Relaxed surfaces of BeHg2Te3 (Cc)

Miller indices refer to the conventional cell with roughly a = 7.6 Å, b = 13.2 Å, c = 7.6 Å, beta = 109.5°. A slab's termination, or an adsorbate's site, needn't be the most stable one. Unless it was free, the lattice is the bulk crystal's, which may come from another functional.

A (010) slab (4 Be, 8 Hg and 12 Te atoms), relaxed in r2SCAN+rVV10 with the first 8 atoms held:
24
Lattice="7.5294 0 0 -2.4052 7.1691 0 0 0 25.6486" pbc="T T F"
Te 2.78 6.429 11.594
Be 0.024 0.022 11.746
Te -0.009 2.457 11.855
Hg 2.563 3.627 11.881
Te -1.318 6.345 13.768
Hg 1.372 7.137 13.928
Hg -1.19 3.552 14.168
Te 3.65 2.76 14.329
Te -0.112 2.806 6.889
Te 2.27 6.507 7.462
Hg 7.218 0.289 8.016
Hg 2.222 3.801 7.96
Hg -1.049 3.569 9.42
Be 3.823 0 9.634
Te 3.865 2.452 9.682
Te -0.965 6.392 9.881
Te 2.602 6.038 16.19
Hg -2.315 7.12 16.308
Be 2.616 3.616 16.388
Te 0.244 2.813 16.504
Be 6.091 3.867 17.826
Hg 3.381 0.298 17.961
Te 3.906 2.983 18.372
Te -1.294 6.071 18.723

A (010) slab (4 Be, 8 Hg and 12 Te atoms), relaxed in r2SCAN+rVV10:
24
Lattice="7.5294 0 0 -2.4052 7.1691 0 0 0 25.807" pbc="T T F"
Te 4.028 2.83 6.986
Te -1.278 6.054 7.119
Hg 3.454 0.245 7.868
Be 6.041 3.788 7.852
Hg 2.683 3.521 9.334
Te -0.022 2.727 9.364
Hg -2.285 7.057 9.536
Te 2.55 6.275 9.931
Te 3.828 2.403 11.717
Hg -1.132 3.581 11.851
Be 1.447 7.134 11.94
Te -0.942 6.396 11.966
Te 2.823 6.396 13.841
Be -2.317 7.134 13.867
Hg 2.633 3.581 13.956
Te 0.063 2.403 14.09
Te -1.215 6.275 15.876
Hg 1.48 7.057 16.271
Te 3.743 2.727 16.443
Hg -1.081 3.521 16.473
Hg 7.219 0.245 17.939
Be 2.276 3.788 17.955
Te 2.487 6.054 18.688
Te 0.264 2.83 18.821

A (101) slab (10 Be, 20 Hg and 30 Te atoms), relaxed in r2SCAN+rVV10 with the first 12 atoms held:
60
Lattice="12.2513 0 0 0 13.275 0 0 0 23.5192" pbc="T T F"
Te 7.713 1.125 11.536
Te 1.588 5.512 11.536
Hg 12.24 3.199 11.733
Hg 6.115 3.439 11.733
Te 7.45 9.675 11.72
Te 1.324 10.237 11.72
Be 6.092 7.654 11.784
Hg 12.187 7.789 11.786
Hg 6.062 12.124 11.786
Be 12.218 12.259 11.784
Te 1.545 0.864 11.983
Te 7.671 5.773 11.983
Te 1.646 1.107 6.914
Te 7.772 5.53 6.914
Te 1.462 9.668 7.049
Te 7.587 10.245 7.049
Te 7.878 0.806 7.488
Te 1.752 5.832 7.488
Hg 6.561 3.217 7.847
Hg 0.436 3.421 7.847
Hg 6.488 7.82 7.814
Hg 0.362 12.092 7.814
Be 0.427 7.757 7.993
Be 6.552 12.155 7.993
Te 10.746 7.751 9.347
Te 4.62 12.161 9.347
Hg 2.998 9.842 9.412
Hg 9.124 10.07 9.412
Be 9.176 1.017 9.549
Hg 2.829 1.141 9.459
Te 10.483 3.091 9.521
Te 4.357 3.547 9.521
Hg 8.954 5.496 9.459
Be 3.05 5.62 9.549
Te 4.586 7.526 9.834
Te 10.712 12.387 9.834
Te 4.644 7.727 13.739
Te 10.77 12.186 13.739
Te 4.338 3.096 13.923
Te 10.464 3.541 13.923
Be 3.031 1.027 14.048
Be 9.157 5.61 14.048
Hg 2.926 9.943 14.046
Hg 9.052 9.969 14.046
Hg 8.993 1.107 14.054
Hg 2.868 5.531 14.054
Te 10.655 7.579 14.141
Te 4.53 12.333 14.141
Hg 6.506 3.271 15.629
Hg 0.381 3.366 15.629
Be 0.28 7.649 15.617
Be 6.406 12.264 15.617
Hg 6.636 7.894 15.664
Hg 0.511 12.018 15.664
Te 1.862 1.104 16.181
Te 7.988 5.534 16.181
Te 1.456 9.554 16.436
Te 7.581 10.359 16.436
Te 7.603 0.855 16.461
Te 1.477 5.782 16.461

A (33-1) slab (10 Be, 20 Hg and 30 Te atoms), relaxed in r2SCAN+rVV10 with the first 12 atoms held:
60
Lattice="7.6388 0 0 -0.1866 21.4177 0 0 0 23.4472" pbc="T T F"
Te 7.438 11.655 11.51
Te 2.347 15.225 11.529
Hg 4.728 10.885 11.605
Hg 5.03 0.178 11.724
Te 2.068 4.856 11.651
Be 2.215 7.344 11.661
Te 4.536 8.083 11.659
Hg 7.271 14.468 11.706
Be 7.495 3.776 11.75
Hg 2.226 18.039 11.751
Te 7.612 1.291 11.89
Te 4.931 18.796 11.937
Te 2.378 4.467 6.908
Te 4.972 8.075 6.912
Te 7.128 0.649 7.045
Te 4.472 18.999 7.16
Te 0.045 11.46 7.329
Te 2.536 15.503 7.392
Hg 0.056 3.24 7.778
Hg 2.551 7.061 7.832
Hg 5.087 10.664 7.888
Hg 0.194 14.156 7.886
Be 4.872 21.243 7.883
Be 2.559 17.833 7.969
Hg 0.942 0.182 9.437
Te 3.667 0.992 9.382
Hg 3.546 3.859 9.393
Hg 6.1 7.37 9.363
Be 3.414 14.48 9.433
Hg 5.841 17.956 9.363
Te 0.919 18.78 9.362
Be 1.008 10.906 9.489
Te 3.246 11.986 9.47
Te 5.753 15.164 9.455
Te 1.097 8.415 9.744
Te 6.268 4.545 9.772
Te 6.226 4.542 13.72
Te 1.155 8.111 13.713
Te 3.319 1.044 13.838
Te 0.668 19.15 13.829
Be 1.009 0.222 13.932
Hg 3.435 3.9 13.96
Hg 6.054 7.359 13.96
Hg 1.002 10.9 13.987
Hg 3.509 14.575 14.04
Te 6.17 15.59 14.033
Be 6.085 18.078 14.007
Te 3.703 11.76 14.075
Be -0.053 14.309 15.448
Hg 5.057 21.349 15.444
Be 5.32 10.824 15.502
Hg 2.454 17.795 15.479
Hg 0.354 3.553 15.602
Hg 2.947 7.267 15.66
Te 0.117 0.837 16.106
Te 7.263 12.039 16.146
Te 4.997 18.652 16.102
Te 1.968 15.196 16.31
Te 5.259 8.603 16.36
Te 2.674 4.669 16.565

A (22-1) slab (8 Be, 16 Hg and 24 Te atoms), relaxed in r2SCAN+rVV10 with the first 18 atoms held:
48
Lattice="7.6388 0 0 -1.372 14.4785 0 0 0 26.7407" pbc="T T F"
Be -0.144 5.48 11.111
Hg 5.03 1.919 11.629
Te -0.027 3.044 11.626
Hg 1.041 12.886 12.194
Te 3.746 13.663 12.263
Te 1.162 10.071 12.4
Hg 6.086 9.35 12.69
Te 6.253 6.539 12.921
Hg 3.543 5.792 13.132
Te 3.351 3.031 13.609
Be 1.03 2.301 13.723
Te -0.49 14.319 14.089
Be 4.938 13.266 14.351
Hg 2.472 9.705 14.869
Te 5.055 10.83 14.865
Hg -0.145 6.193 15.434
Te 2.56 6.97 15.503
Te -0.023 3.378 15.639
Te 6.863 1.995 6.834
Te 3.218 13.15 7.555
Be 5.027 1.021 7.858
Te 1.316 9.748 8.326
Be 1.321 12.136 8.569
Te 6.604 5.724 8.841
Hg 0.642 1.832 9.086
Hg 6.63 8.466 9.055
Te 3.514 2.283 9.243
Hg 4.053 4.999 9.463
Hg 4.762 12.509 9.765
Te -0.249 13.433 9.756
Te 4.556 9.766 10.4
Be 2.242 9.019 10.453
Te 2.114 6.538 10.848
Hg 4.825 2.78 15.988
Te 3.661 14.366 16.153
Hg 0.873 13.786 16.497
Te 0.749 10.887 16.828
Be 6.045 10.143 17.014
Te 5.778 7.629 17.189
Hg 1.671 2.75 17.737
Be 3.596 6.406 17.663
Hg 5.379 13.663 18.161
Te 4.016 4.117 18.294
Hg 2.711 10.123 18.57
Hg 0.25 7.382 18.768
Te 1.464 0.315 19.023
Te 5.222 11.027 19.121
Te 2.693 7.468 19.717
